Computed properties of CdZr3C2 (P63/mmc)

This crystal was built from MgZr3C2 (P63/mmc; itself a constructed crystal) by replacing Mg by Cd.

Method
Structure relaxed by r2SCAN in the program VASP. Also run on that structure: the hybrid HSE06 (VASP). Relaxed separately: PBEsol (VASP) and the machine-learned potential PET-OMat-S.

Computing times, on virtual CPUs of a shared AMD EPYC server
Method | k-points | One run
r2SCAN (VASP) | 11×11×2 | not given
r2SCAN (GPAW) | 11×11×2 | 8.2 min on 8 CPUs
PBEsol (VASP) | 11×11×2 | not given
rSCAN (VASP) | 11×11×2 | not given
HSE06 (VASP) | 10×10×2 | not given
PET-OMat-S | n/a | under 1 s on 1 CPU
One run is the wall time to compute the 12-atom cell from scratch, at fixed geometry with those k-points, plus any analysis of its bands, orbitals and charges, which differs between methods. HSE06 (VASP) takes its exact exchange from every second k-point along each axis.

The formation energy's elemental references include diamond-cubic C. HSE06 tends to make a metal's bands too wide and its moments too large, so a GGA is often nearer to measurement. The density of states is a broadened average over interpolated bands, and can be 20% or more from the value at the Fermi level itself.

Structure
{"space_group": "P63/mmc (No. 194)", "abc_angstrom": [3.346, 3.346, 20.623], "angles": [90, 90, 120], "sites": [["C", "4f", 0.6667, 0.3333, 0.0688], ["Cd", "2b", 0, 0, 0.25], ["Zr", "2a", 0, 0, 0], ["Zr", "4f", 0.3333, 0.6667, 0.1255]]}

Properties
Method | Formation energy (eV/atom) | Volume per atom (Å³) | Bulk modulus (GPa) | Density of states within 0.4 eV of E_F (states/eV per atom)
r2SCAN | −0.830 | 16.67 | n/a | 0.44
HSE06 | n/a | n/a | n/a | 0.33
PBEsol | −0.739 | 16.20 | n/a | 0.49
PET-OMat-S | −0.731 | 16.70 | 118 | n/a

It has no band gap in r2SCAN, and the states at the Fermi level are mainly Zr d. It has none in HSE06 either.

Stability
At 0 K, PET-OMat-S finds no imaginary vibration in a supercell of 48 atoms.